Relaxed point defects in SnGeSi8 (Cm)

Each is one defect in a periodic cell, named by the atoms that it adds and removes. Nearby atoms may have rearranged, and its site needn't be the most stable one. Unless it was free, the lattice is the bulk crystal's, which may come from another functional.

One Sn vacancy (Ge5Si40Sn4, charge +2), loosely relaxed in r2SCAN:
49
Lattice="-4.7421 0 8.4103 -6.5276 9.8286 -0.0044 -6.5276 -9.8286 -0.0044" pbc="T T T"
Sn -6.221 -6.221 0.626
Sn -6.212 -2.048 0.646
Sn -6.218 2.072 0.638
Sn -6.218 6.234 0.653
Si -3.664 -1.985 1.032
Si -3.666 1.988 1.04
Si -10.203 -3.921 1.076
Si -10.174 0.012 1.102
Si -10.211 3.916 1.052
Si -3.199 0.013 2.24
Si -9.778 -5.902 2.334
Si -9.76 -1.963 2.325
Si -9.775 1.99 2.338
Si -9.772 5.919 2.335
Si -7.479 -5.9 2.866
Si -7.449 -1.952 2.887
Si -7.446 1.952 2.886
Si -7.477 5.904 2.894
Si -14.082 0.012 3.116
Si -6.824 -3.927 4.05
Si -13.343 -1.989 4.096
Si -6.825 0.003 4.063
Si -13.319 2.029 4.068
Si -6.837 3.941 4.073
Si -4.412 -0.012 4.301
Si -10.991 -5.942 4.383
Si -10.978 -1.985 4.358
Si -10.968 1.997 4.383
Si -10.988 5.902 4.366
Si -10.428 0.001 5.546
Si -10.362 7.911 5.55
Si -10.359 -7.935 5.564
Si -10.364 -3.949 5.553
Si -10.334 3.957 5.578
Si -8.022 -3.932 6.083
Si -14.588 -1.974 6.14
Si -8.101 -0.001 6.088
Si -14.576 1.942 6.098
Si -8.011 3.908 6.125
Si -13.988 -3.959 7.334
Si -7.457 -1.912 7.299
Si -14.046 0.003 7.341
Si -7.441 1.905 7.321
Si -13.98 3.962 7.309
Ge -11.571 -8.513 7.631
Ge -11.606 -4.116 7.584
Ge -11.62 0 7.621
Ge -11.605 4.132 7.589
Ge -11.599 8.43 7.591

One Sn vacancy (Ge5Si40Sn4, charge -2), loosely relaxed in r2SCAN:
49
Lattice="-4.7421 0 8.4103 -6.5276 9.8286 -0.0044 -6.5276 -9.8286 -0.0044" pbc="T T T"
Sn -6.214 -6.259 0.655
Sn -6.209 -2.038 0.656
Sn -6.205 2.036 0.663
Sn -6.211 6.266 0.651
Si -10.196 -3.9 1.095
Si -3.661 -1.957 1.061
Si -10.52 -0.042 1.065
Si -3.663 1.951 1.064
Si -10.208 3.885 1.105
Si -9.744 -5.914 2.327
Si -9.743 -1.911 2.321
Si -3.101 -0.008 2.301
Si -9.779 1.886 2.323
Si -9.759 5.901 2.339
Si -13.798 0.021 2.647
Si -7.458 -5.951 2.921
Si -7.461 -1.966 2.918
Si -7.479 1.966 2.912
Si -7.463 5.945 2.918
Si -6.808 -3.944 4.075
Si -13.385 -1.887 4.052
Si -6.798 0.005 4.078
Si -13.39 1.893 4.087
Si -6.818 3.951 4.07
Si -11.009 -1.989 4.343
Si -4.396 0.009 4.267
Si -10.964 -5.928 4.383
Si -11.018 1.977 4.353
Si -10.98 5.928 4.389
Si -10.411 -0.009 5.519
Si -10.359 -7.926 5.58
Si -10.351 -3.938 5.565
Si -10.362 3.942 5.564
Si -10.346 7.942 5.565
Si -8.008 -3.916 6.124
Si -14.555 -1.931 6.122
Si -8.118 0.004 6.071
Si -14.564 1.94 6.144
Si -8.043 3.924 6.11
Si -14.009 -3.938 7.324
Si -7.421 -1.885 7.323
Si -7.465 1.924 7.302
Si -13.985 3.938 7.344
Si -14.043 -0.005 7.44
Ge -11.623 -8.474 7.622
Ge -11.622 -4.128 7.607
Ge -11.647 0.002 7.588
Ge -11.607 4.123 7.616
Ge -11.569 8.483 7.605

One Sn vacancy (Ge5Si40Sn4, charge -4), loosely relaxed in r2SCAN:
49
Lattice="-4.7421 0 8.4103 -6.5276 9.8286 -0.0044 -6.5276 -9.8286 -0.0044" pbc="T T T"
Sn -6.236 -6.122 0.614
Sn -6.234 6.16 0.601
Sn -6.197 -1.98 0.656
Sn -6.205 2.02 0.662
Si -10.562 0.051 1.005
Si -10.219 -3.903 1.082
Si -3.651 -1.945 1.064
Si -3.651 1.959 1.059
Si -10.212 3.934 1.079
Si -9.739 -5.908 2.349
Si -9.789 -1.871 2.269
Si -3.115 0.011 2.329
Si -9.784 1.929 2.3
Si -9.728 5.895 2.305
Si -13.802 0.06 2.6
Si -7.437 -5.881 2.906
Si -7.499 -1.943 2.899
Si -7.493 1.969 2.91
Si -7.444 5.95 2.91
Si -13.382 -1.855 4.035
Si -13.379 1.932 4.048
Si -6.828 -3.919 4.093
Si -6.806 0.002 4.082
Si -6.823 3.944 4.076
Si -11.006 -1.965 4.33
Si -4.413 0.006 4.323
Si -11.007 1.984 4.344
Si -10.972 5.902 4.34
Si -10.977 -5.974 4.398
Si -10.383 -3.947 5.534
Si -10.366 0.006 5.523
Si -10.336 3.928 5.561
Si -10.393 7.864 5.551
Si -10.426 -7.946 5.706
Si -8.078 -3.922 6.13
Si -14.595 -1.937 6.09
Si -8.065 0.006 6.109
Si -14.594 1.946 6.089
Si -8.008 3.879 6.152
Si -14.005 -3.926 7.314
Si -7.457 -1.968 7.303
Si -14.008 3.921 7.32
Si -14.053 0.008 7.388
Si -7.288 1.896 7.366
Ge -11.618 -4.012 7.608
Ge -11.647 0.025 7.571
Ge -11.622 4.057 7.6
Ge -11.615 8.312 7.6
Ge -11.402 -8.636 7.991

One Sn vacancy (Ge5Si40Sn4, charge +1, atomic moments summing to 0.4 μB), loosely relaxed in r2SCAN:
49
Lattice="-4.7421 0 8.4103 -6.5276 9.8286 -0.0044 -6.5276 -9.8286 -0.0044" pbc="T T T"
Sn -6.22 -6.246 0.635
Sn -6.214 2.07 0.644
Sn -6.215 6.255 0.648
Sn -6.207 -2.05 0.652
Si -3.654 -1.974 1.031
Si -3.658 1.973 1.039
Si -10.204 -3.919 1.085
Si -10.211 0.009 1.126
Si -10.219 3.921 1.077
Si -3.155 0.002 2.236
Si -9.771 -5.91 2.332
Si -9.76 -1.963 2.344
Si -9.769 5.918 2.338
Si -9.785 1.984 2.357
Si -7.474 -5.927 2.881
Si -7.447 -1.957 2.896
Si -13.942 -0.002 2.935
Si -7.452 1.953 2.892
Si -7.47 5.922 2.896
Si -6.823 -3.942 4.053
Si -13.355 -1.971 4.095
Si -6.816 0.004 4.062
Si -13.355 1.982 4.091
Si -6.839 3.948 4.067
Si -4.388 -0.005 4.262
Si -10.991 -5.941 4.377
Si -10.991 -1.996 4.374
Si -10.995 2.001 4.395
Si -10.988 5.918 4.373
Si -10.356 7.928 5.543
Si -10.361 -7.934 5.55
Si -10.36 -3.957 5.565
Si -10.44 -0.001 5.551
Si -10.346 3.963 5.582
Si -8.02 -3.935 6.091
Si -14.578 -1.968 6.132
Si -8.108 0.002 6.086
Si -14.58 1.961 6.12
Si -8.022 3.917 6.12
Si -13.99 -3.951 7.339
Si -7.454 -1.915 7.292
Si -7.447 1.912 7.309
Si -13.991 3.955 7.33
Si -14.077 0.006 7.36
Ge -11.579 -8.499 7.602
Ge -11.612 -4.129 7.598
Ge -11.641 -0.002 7.632
Ge -11.616 4.142 7.602
Ge -11.598 8.447 7.574

One Sn vacancy (Ge5Si40Sn4, charge -1, atomic moments summing to 0.4 μB), loosely relaxed in r2SCAN:
49
Lattice="-4.7421 0 8.4103 -6.5276 9.8286 -0.0044 -6.5276 -9.8286 -0.0044" pbc="T T T"
Sn -6.222 -6.279 0.643
Sn -6.215 6.287 0.644
Sn -6.209 -2.045 0.658
Sn -6.203 2.046 0.655
Si -3.657 -1.959 1.045
Si -3.652 1.957 1.046
Si -10.204 -3.902 1.093
Si -10.221 3.896 1.095
Si -10.458 -0.009 1.165
Si -3.055 -0.006 2.249
Si -9.749 -5.911 2.322
Si -9.763 5.905 2.33
Si -9.75 -1.94 2.355
Si -9.769 1.938 2.366
Si -13.752 -0.006 2.733
Si -7.463 -5.949 2.907
Si -7.453 -1.961 2.914
Si -7.458 1.962 2.908
Si -7.467 5.942 2.908
Si -6.815 -3.948 4.064
Si -13.373 -1.927 4.089
Si -6.786 0.004 4.066
Si -13.371 1.918 4.095
Si -6.822 3.953 4.063
Si -4.356 0.007 4.236
Si -10.976 -5.924 4.368
Si -11.006 -2.002 4.377
Si -11.011 1.997 4.391
Si -10.985 5.924 4.375
Si -10.349 -7.92 5.538
Si -10.445 -0.006 5.548
Si -10.351 7.936 5.539
Si -10.352 -3.956 5.575
Si -10.356 3.96 5.581
Si -8.015 -3.931 6.11
Si -14.578 -1.941 6.139
Si -8.129 0.004 6.065
Si -14.572 1.947 6.14
Si -8.034 3.928 6.111
Si -13.998 -3.942 7.334
Si -7.455 -1.902 7.294
Si -7.461 1.917 7.287
Si -13.981 3.941 7.343
Si -14.11 -0.001 7.441
Ge -11.612 -8.479 7.556
Ge -11.617 -4.138 7.614
Ge -11.687 -0.002 7.623
Ge -11.608 4.14 7.623
Ge -11.617 8.472 7.553

One Sn vacancy (Ge5Si40Sn4, charge -3, atomic moments summing to 0.5 μB), loosely relaxed in r2SCAN:
49
Lattice="-4.7421 0 8.4103 -6.5276 9.8286 -0.0044 -6.5276 -9.8286 -0.0044" pbc="T T T"
Sn -6.228 -6.176 0.633
Sn -6.221 6.205 0.625
Sn -6.206 -2.007 0.66
Sn -6.201 2.023 0.663
Si -10.546 0.003 1.038
Si -10.206 -3.9 1.09
Si -3.659 -1.953 1.062
Si -3.652 1.955 1.059
Si -10.213 3.904 1.094
Si -9.739 -5.91 2.335
Si -9.765 -1.889 2.297
Si -3.108 -0.002 2.316
Si -9.777 1.901 2.313
Si -9.748 5.897 2.325
Si -13.801 0.026 2.633
Si -7.447 -5.922 2.918
Si -7.484 -1.957 2.912
Si -7.483 1.966 2.912
Si -7.455 5.944 2.913
Si -6.818 -3.934 4.085
Si -13.386 -1.879 4.052
Si -6.8 0.001 4.081
Si -13.381 1.905 4.068
Si -6.821 3.947 4.072
Si -11.008 -1.975 4.338
Si -4.404 0.007 4.294
Si -11.01 1.98 4.35
Si -10.969 -5.945 4.383
Si -10.976 5.917 4.369
Si -10.365 -3.941 5.546
Si -10.385 -0.001 5.522
Si -10.386 -7.926 5.625
Si -10.352 3.936 5.564
Si -10.37 7.905 5.565
Si -8.042 -3.92 6.127
Si -14.576 -1.932 6.113
Si -8.091 0.006 6.091
Si -14.575 1.941 6.116
Si -8.029 3.906 6.128
Si -14.01 -3.931 7.32
Si -7.44 -1.93 7.312
Si -7.378 1.917 7.326
Si -13.997 3.928 7.333
Si -14.049 0.002 7.421
Ge -11.621 -4.063 7.603
Ge -11.648 0.011 7.578
Ge -11.615 4.083 7.613
Ge -11.592 8.393 7.618
Ge -11.519 -8.519 7.766

One Ge vacancy (Ge4Si40Sn5, charge +2), loosely relaxed in r2SCAN:
49
Lattice="-4.7421 0 8.4103 -6.5276 9.8286 -0.0044 -6.5276 -9.8286 -0.0044" pbc="T T T"
Sn -6.286 -1.454 0.502
Sn -12.764 0.004 0.629
Sn -6.241 1.587 0.607
Sn -6.209 -5.757 0.68
Sn -6.214 5.754 0.671
Si -10.213 -3.953 1.091
Si -3.709 -1.928 1.063
Si -10.199 -0.002 1.111
Si -3.68 1.935 1.084
Si -10.2 3.945 1.079
Si -3.193 -0.003 2.331
Si -9.748 1.97 2.332
Si -9.778 5.918 2.311
Si -9.769 -5.895 2.352
Si -9.754 -1.949 2.36
Si -7.461 -5.905 2.917
Si -7.461 -1.918 2.875
Si -13.949 0.001 2.915
Si -7.465 1.946 2.91
Si -7.491 5.898 2.894
Si -6.829 -3.904 4.052
Si -13.369 -1.978 4.073
Si -6.832 0.009 4.081
Si -13.363 1.966 4.101
Si -6.824 3.947 4.074
Si -10.982 5.884 4.346
Si -10.992 -5.906 4.368
Si -11.012 -2.018 4.39
Si -4.441 -0.003 4.367
Si -10.995 1.961 4.386
Si -10.25 -0.029 5.43
Si -10.38 -7.875 5.56
Si -10.351 -3.942 5.576
Si -10.357 3.927 5.552
Si -10.39 7.862 5.553
Si -8.038 -3.931 6.108
Si -14.574 -1.989 6.113
Si -14.585 1.953 6.135
Si -8.044 3.911 6.104
Si -8.015 -0.017 6.17
Si -13.998 -3.919 7.339
Si -7.462 1.982 7.349
Si -14.011 3.916 7.324
Si -7.465 -1.992 7.351
Si -14.119 -0.021 7.354
Ge -11.609 -7.789 7.594
Ge -11.625 -3.719 7.588
Ge -11.628 3.716 7.571
Ge -11.605 7.782 7.598

One Ge vacancy (Ge4Si40Sn5, charge -2), loosely relaxed in r2SCAN:
49
Lattice="-4.7421 0 8.4103 -6.5276 9.8286 -0.0044 -6.5276 -9.8286 -0.0044" pbc="T T T"
Sn -6.306 1.429 0.54
Sn -6.218 -1.482 0.584
Sn -6.226 5.742 0.646
Sn -6.206 -5.732 0.657
Sn -12.745 -0.004 0.659
Si -10.209 0.001 1.007
Si -10.213 -3.932 1.068
Si -3.678 -1.96 1.089
Si -3.742 1.917 1.058
Si -10.189 3.926 1.084
Si -9.78 -5.917 2.315
Si -9.767 -1.943 2.322
Si -3.186 -0.004 2.348
Si -9.772 1.929 2.335
Si -9.742 5.896 2.336
Si -7.477 -5.905 2.915
Si -7.465 -1.949 2.875
Si -13.976 0.013 2.929
Si -7.465 1.919 2.863
Si -7.46 5.902 2.92
Si -6.852 -3.917 4.072
Si -13.326 -1.954 4.098
Si -6.85 -0.012 4.111
Si -13.337 1.972 4.107
Si -6.836 3.908 4.058
Si -4.478 -0.002 4.348
Si -11.005 -5.885 4.353
Si -10.95 -1.882 4.373
Si -10.956 1.891 4.388
Si -10.993 5.882 4.365
Si -10.373 -7.859 5.534
Si -10.371 -3.883 5.531
Si -10.364 3.889 5.539
Si -10.347 7.866 5.541
Si -10.449 -0.002 5.79
Si -8.065 -3.924 6.123
Si -14.556 -1.883 6.134
Si -8.086 0.009 6.107
Si -14.608 1.913 6.127
Si -8.044 3.937 6.11
Si -14.003 -3.883 7.303
Si -7.478 -1.959 7.331
Si -7.47 1.96 7.333
Si -14.023 3.896 7.308
Si -13.775 0.057 7.369
Ge -11.62 -7.794 7.59
Ge -11.627 -3.663 7.576
Ge -11.638 3.656 7.579
Ge -11.629 7.801 7.574

One Ge vacancy (Ge4Si40Sn5, charge -4), relaxed in r2SCAN:
49
Lattice="-4.7421 0 8.4103 -6.5276 9.8286 -0.0044 -6.5276 -9.8286 -0.0044" pbc="T T T"
Sn -6.494 -1.111 0.016
Sn -6.21 -5.744 0.639
Sn -12.758 0 0.687
Sn -6.185 1.728 0.699
Sn -6.196 5.818 0.667
Si -3.888 -1.925 1.038
Si -10.18 -3.934 1.083
Si -10.213 -0.022 1.063
Si -3.638 1.967 1.108
Si -10.195 3.924 1.098
Si -9.705 -5.914 2.33
Si -9.699 -1.966 2.349
Si -3.227 -0.034 2.339
Si -9.779 5.946 2.293
Si -9.747 1.929 2.369
Si -7.354 -1.912 2.7
Si -7.429 -5.877 2.947
Si -14.012 -0.016 2.945
Si -7.445 1.982 2.937
Si -7.491 5.894 2.915
Si -6.841 -3.853 4.054
Si -13.329 -1.988 4.1
Si -6.844 -0.031 4.079
Si -13.334 1.948 4.116
Si -6.831 3.93 4.126
Si -10.976 -5.926 4.348
Si -10.945 -1.971 4.365
Si -4.475 -0.008 4.361
Si -10.961 1.842 4.418
Si -11 5.866 4.354
Si -10.38 -3.97 5.547
Si -10.358 7.839 5.534
Si -10.331 -7.891 5.572
Si -10.386 3.868 5.551
Si -10.42 -0.11 5.767
Si -8.059 -3.939 6.104
Si -14.59 -1.972 6.122
Si -8.063 -0.04 6.105
Si -14.548 1.868 6.181
Si -8.085 3.911 6.153
Si -14.019 -3.963 7.311
Si -7.472 1.928 7.342
Si -14.008 3.893 7.33
Si -7.487 -1.986 7.371
Si -13.827 -0.096 7.396
Ge -11.622 -7.805 7.609
Ge -11.648 -3.71 7.565
Ge -11.625 3.778 7.629
Ge -11.621 7.836 7.587

One Ge vacancy (Ge4Si40Sn5, charge +1, atomic moments summing to 0.4 μB), loosely relaxed in r2SCAN:
49
Lattice="-4.7421 0 8.4103 -6.5276 9.8286 -0.0044 -6.5276 -9.8286 -0.0044" pbc="T T T"
Sn -6.281 -1.464 0.576
Sn -12.745 0.004 0.621
Sn -6.249 1.535 0.619
Sn -6.211 -5.738 0.668
Sn -6.21 5.735 0.66
Si -10.205 -3.945 1.076
Si -3.704 -1.939 1.077
Si -10.171 -0.005 1.089
Si -3.689 1.94 1.093
Si -10.2 3.941 1.069
Si -9.774 -5.893 2.348
Si -9.749 -1.965 2.34
Si -3.19 -0.005 2.333
Si -9.753 1.968 2.324
Si -9.769 5.907 2.32
Si -7.468 -5.898 2.91
Si -7.459 -1.928 2.896
Si -13.941 -0.001 2.907
Si -7.463 1.934 2.905
Si -7.48 5.89 2.894
Si -6.83 -3.908 4.065
Si -13.347 -1.982 4.064
Si -6.856 0.002 4.118
Si -13.353 1.974 4.084
Si -6.826 3.93 4.069
Si -10.992 -5.889 4.372
Si -10.982 -1.973 4.362
Si -4.453 -0.002 4.364
Si -10.982 1.959 4.356
Si -10.981 5.877 4.356
Si -10.343 0 5.522
Si -10.384 -7.87 5.554
Si -10.356 -3.91 5.568
Si -10.357 3.91 5.55
Si -10.385 7.865 5.551
Si -8.04 -3.927 6.112
Si -14.566 -1.984 6.099
Si -14.583 1.957 6.119
Si -8.04 3.917 6.104
Si -8.052 -0.003 6.169
Si -13.992 -3.922 7.324
Si -14.086 -0.016 7.331
Si -14.006 3.915 7.318
Si -7.477 -1.977 7.353
Si -7.478 1.974 7.354
Ge -11.617 -7.786 7.593
Ge -11.624 -3.684 7.589
Ge -11.624 3.683 7.576
Ge -11.61 7.778 7.596

One Ge vacancy (Ge4Si40Sn5, charge -1, atomic moments summing to 0.4 μB), relaxed in r2SCAN:
49
Lattice="-4.7421 0 8.4103 -6.5276 9.8286 -0.0044 -6.5276 -9.8286 -0.0044" pbc="T T T"
Sn -6.21 -5.726 0.647
Sn -12.705 0.002 0.637
Sn -6.252 1.449 0.6
Sn -6.224 5.729 0.638
Sn -6.223 -1.5 0.668
Si -10.138 -0.002 0.994
Si -10.216 -3.932 1.064
Si -3.677 -1.959 1.103
Si -3.71 1.934 1.087
Si -10.196 3.929 1.07
Si -9.776 -5.897 2.331
Si -9.757 -1.947 2.317
Si -9.747 1.938 2.309
Si -9.749 5.888 2.336
Si -3.18 -0.004 2.353
Si -7.475 -5.889 2.901
Si -7.476 -1.952 2.924
Si -13.949 0.007 2.91
Si -7.459 1.929 2.893
Si -7.464 5.883 2.901
Si -6.842 -3.923 4.087
Si -13.336 -1.976 4.066
Si -6.888 -0.005 4.145
Si -13.341 1.985 4.073
Si -6.828 3.916 4.074
Si -10.966 1.93 4.344
Si -10.997 -5.878 4.366
Si -10.968 -1.906 4.357
Si -4.486 -0.002 4.362
Si -10.991 5.877 4.367
Si -10.379 -7.863 5.538
Si -10.367 -3.881 5.548
Si -10.362 3.892 5.545
Si -10.372 7.865 5.543
Si -10.51 0.025 5.7
Si -8.059 -3.927 6.128
Si -14.572 -1.93 6.093
Si -14.597 1.938 6.098
Si -8.043 3.93 6.117
Si -8.141 0.009 6.158
Si -13.995 -3.893 7.306
Si -7.488 -1.96 7.346
Si -13.83 0.02 7.271
Si -7.479 1.961 7.348
Si -14.011 3.897 7.308
Ge -11.62 -7.795 7.589
Ge -11.624 -3.643 7.589
Ge -11.63 3.639 7.584
Ge -11.629 7.799 7.587

One Ge vacancy (Ge4Si40Sn5, charge -3, atomic moments summing to 0.5 μB), relaxed in r2SCAN:
49
Lattice="-4.7421 0 8.4103 -6.5276 9.8286 -0.0044 -6.5276 -9.8286 -0.0044" pbc="T T T"
Sn -6.483 -1.11 0.029
Sn -6.212 -5.724 0.66
Sn -12.755 0.01 0.68
Sn -6.188 1.711 0.716
Sn -6.208 5.8 0.669
Si -3.87 -1.924 1.03
Si -10.191 -3.938 1.087
Si -10.22 -0.019 1.062
Si -3.642 1.955 1.105
Si -10.195 3.929 1.099
Si -9.718 -5.913 2.338
Si -9.719 -1.966 2.342
Si -3.217 -0.036 2.34
Si -9.78 5.949 2.297
Si -9.754 1.927 2.366
Si -7.382 -1.914 2.704
Si -14.003 -0.014 2.942
Si -7.459 1.967 2.947
Si -7.492 5.903 2.918
Si -7.439 -5.886 2.952
Si -6.846 -3.859 4.047
Si -13.329 -1.982 4.104
Si -6.84 -0.038 4.079
Si -13.332 1.946 4.117
Si -6.832 3.933 4.115
Si -10.979 -5.926 4.357
Si -10.944 -1.966 4.361
Si -4.474 -0.014 4.359
Si -10.958 1.844 4.427
Si -11.004 5.867 4.352
Si -10.37 -3.954 5.543
Si -10.377 3.873 5.545
Si -10.365 7.836 5.535
Si -10.332 -7.897 5.568
Si -10.393 -0.114 5.761
Si -8.052 -3.939 6.11
Si -14.599 -1.967 6.121
Si -8.044 -0.041 6.106
Si -8.071 3.914 6.142
Si -14.549 1.864 6.175
Si -14.018 -3.945 7.315
Si -7.467 1.933 7.335
Si -14.008 3.885 7.329
Si -7.48 -1.989 7.368
Si -13.841 -0.096 7.4
Ge -11.616 -7.787 7.603
Ge -11.643 -3.686 7.563
Ge -11.623 3.75 7.61
Ge -11.623 7.828 7.589

One Si vacancy (Ge5Si39Sn5, charge +2), loosely relaxed in r2SCAN:
49
Lattice="-4.7421 0 8.4103 -6.5276 9.8286 -0.0044 -6.5276 -9.8286 -0.0044" pbc="T T T"
Sn -6.315 -1.441 0.537
Sn -6.229 -5.754 0.726
Sn -12.787 0.008 0.671
Sn -6.256 1.6 0.658
Sn -6.235 5.754 0.715
Si -10.235 -3.954 1.135
Si -3.736 -1.926 1.11
Si -10.223 -0.002 1.15
Si -3.698 1.936 1.131
Si -10.222 3.945 1.122
Si -9.796 -5.894 2.399
Si -9.776 -1.948 2.399
Si -3.214 -0.004 2.379
Si -9.773 1.969 2.376
Si -9.807 5.918 2.355
Si -7.483 -1.917 2.915
Si -7.52 5.893 2.934
Si -7.491 -5.903 2.959
Si -13.969 -0.001 2.957
Si -7.49 1.946 2.953
Si -6.85 -3.904 4.091
Si -13.397 -1.986 4.112
Si -6.856 0.009 4.127
Si -13.398 1.97 4.142
Si -6.848 3.945 4.117
Si -11.015 -5.913 4.417
Si -11.046 -2.053 4.415
Si -4.464 -0.007 4.411
Si -11.037 1.996 4.416
Si -11.006 5.887 4.392
Ge -10.298 -0.029 5.51
Si -10.401 -7.882 5.605
Si -10.375 -3.95 5.624
Si -10.38 3.936 5.6
Si -10.414 7.862 5.6
Si -8.059 -3.931 6.147
Si -8.065 3.91 6.146
Si -14.597 -1.993 6.154
Si -8 -0.02 6.228
Si -14.605 1.949 6.182
Si -14.023 -3.922 7.383
Si -7.484 -1.998 7.402
Si -14.128 -0.028 7.395
Si -7.479 1.985 7.398
Si -14.034 3.917 7.367
Ge -11.627 -7.783 7.638
Ge -11.651 -3.719 7.636
Ge -11.651 3.718 7.616
Ge -11.624 7.781 7.647

One Si vacancy (Ge5Si39Sn5, charge -2), loosely relaxed in r2SCAN:
49
Lattice="-4.7421 0 8.4103 -6.5276 9.8286 -0.0044 -6.5276 -9.8286 -0.0044" pbc="T T T"
Sn -6.333 1.416 0.585
Sn -6.224 -5.732 0.702
Sn -6.235 -1.505 0.668
Sn -12.77 0.001 0.698
Sn -6.245 5.738 0.686
Si -10.236 0.001 1.048
Si -10.234 -3.934 1.106
Si -3.692 -1.963 1.138
Si -3.766 1.916 1.098
Si -10.207 3.927 1.122
Si -9.807 -5.916 2.356
Si -9.787 -1.946 2.359
Si -3.207 -0.002 2.391
Si -9.794 1.932 2.369
Si -9.761 5.891 2.379
Si -7.491 -1.954 2.937
Si -7.489 1.917 2.908
Si -7.507 -5.901 2.954
Si -13.997 0.012 2.972
Si -7.482 5.895 2.957
Si -6.873 -3.922 4.122
Si -13.351 -1.962 4.134
Si -13.364 1.98 4.139
Si -6.855 3.907 4.102
Si -6.875 -0.011 4.163
Si -11.025 -5.887 4.397
Si -10.984 -1.908 4.396
Si -4.5 -0.004 4.391
Si -10.989 1.926 4.406
Si -11.011 5.888 4.409
Si -10.394 -7.86 5.572
Si -10.398 -3.886 5.577
Si -10.387 3.898 5.582
Si -10.371 7.87 5.587
Ge -10.543 0.01 5.904
Si -8.09 -3.922 6.168
Si -14.576 -1.884 6.173
Si -8.091 0.012 6.167
Si -14.629 1.919 6.163
Si -8.065 3.932 6.151
Si -14.023 -3.885 7.342
Si -14.042 3.9 7.348
Si -7.495 -1.958 7.377
Si -13.805 0.062 7.408
Si -7.481 1.962 7.38
Ge -11.634 -7.786 7.631
Ge -11.649 -3.662 7.626
Ge -11.655 3.652 7.625
Ge -11.649 7.798 7.622

One Si vacancy (Ge5Si39Sn5, charge +1, atomic moments summing to 0.5 μB), loosely relaxed in r2SCAN:
49
Lattice="-4.7421 0 8.4103 -6.5276 9.8286 -0.0044 -6.5276 -9.8286 -0.0044" pbc="T T T"
Sn -6.294 -1.463 0.609
Sn -6.233 -5.738 0.711
Sn -12.764 0.007 0.665
Sn -6.268 1.538 0.664
Sn -6.234 5.734 0.697
Si -10.231 -3.943 1.119
Si -3.723 -1.939 1.125
Si -10.187 -0.007 1.121
Si -3.709 1.94 1.138
Si -10.223 3.938 1.113
Si -9.802 -5.89 2.391
Si -9.771 -1.962 2.383
Si -3.209 -0.005 2.38
Si -9.775 1.964 2.368
Si -9.796 5.904 2.364
Si -7.48 -1.928 2.937
Si -7.507 5.884 2.929
Si -7.498 -5.892 2.95
Si -13.962 0.001 2.95
Si -7.487 1.934 2.952
Si -6.855 -3.906 4.109
Si -13.377 -1.99 4.098
Si -13.381 1.983 4.121
Si -6.849 3.931 4.113
Si -6.884 0.002 4.166
Si -11.016 -5.894 4.416
Si -11.019 -2.002 4.394
Si -4.477 -0.002 4.408
Si -11.018 1.982 4.393
Si -11.006 5.884 4.402
Si -10.403 -7.873 5.596
Si -10.378 -3.919 5.612
Si -10.38 3.918 5.591
Si -10.406 7.868 5.594
Ge -10.436 -0.004 5.663
Si -14.587 -1.985 6.137
Si -8.062 3.917 6.148
Si -8.062 -3.928 6.158
Si -8.053 -0.005 6.229
Si -14.602 1.955 6.159
Si -14.016 -3.921 7.368
Si -7.493 -1.979 7.403
Si -14.082 -0.017 7.362
Si -7.494 1.977 7.402
Si -14.029 3.913 7.363
Ge -11.633 -7.785 7.634
Ge -11.647 -3.685 7.632
Ge -11.646 3.68 7.616
Ge -11.627 7.78 7.641

One Si vacancy (Ge5Si39Sn5, charge -1, atomic moments summing to 0.4 μB), loosely relaxed in r2SCAN:
49
Lattice="-4.7421 0 8.4103 -6.5276 9.8286 -0.0044 -6.5276 -9.8286 -0.0044" pbc="T T T"
Sn -6.268 1.457 0.647
Sn -6.23 -5.725 0.693
Sn -6.249 -1.497 0.707
Sn -12.73 0.003 0.674
Sn -6.243 5.727 0.68
Si -10.164 -0.004 1.047
Si -10.238 -3.933 1.106
Si -3.701 -1.957 1.147
Si -3.726 1.934 1.131
Si -10.215 3.929 1.111
Si -9.803 -5.895 2.375
Si -9.78 -1.953 2.364
Si -3.199 -0.004 2.396
Si -9.769 1.943 2.352
Si -9.774 5.887 2.377
Si -7.503 -5.886 2.943
Si -7.48 1.928 2.937
Si -7.49 5.879 2.938
Si -7.496 -1.952 2.966
Si -13.967 0.006 2.95
Si -6.864 -3.922 4.13
Si -13.357 -1.984 4.1
Si -13.362 1.991 4.107
Si -6.851 3.915 4.116
Si -6.91 -0.006 4.192
Si -11.019 -5.881 4.412
Si -10.997 -1.924 4.393
Si -4.507 -0.001 4.404
Si -10.993 1.945 4.375
Si -11.012 5.881 4.411
Si -10.398 -7.865 5.581
Si -10.39 -3.885 5.592
Si -10.384 3.895 5.58
Si -10.395 7.868 5.586
Ge -10.606 0.027 5.85
Si -14.592 -1.941 6.13
Si -14.612 1.944 6.136
Si -8.081 -3.924 6.17
Si -8.139 0.009 6.211
Si -8.065 3.927 6.157
Si -14.017 -3.9 7.349
Si -13.884 0.014 7.317
Si -7.505 -1.96 7.393
Si -7.493 1.962 7.392
Si -14.031 3.902 7.35
Ge -11.636 -7.789 7.632
Ge -11.647 -3.646 7.634
Ge -11.649 3.64 7.622
Ge -11.646 7.793 7.63
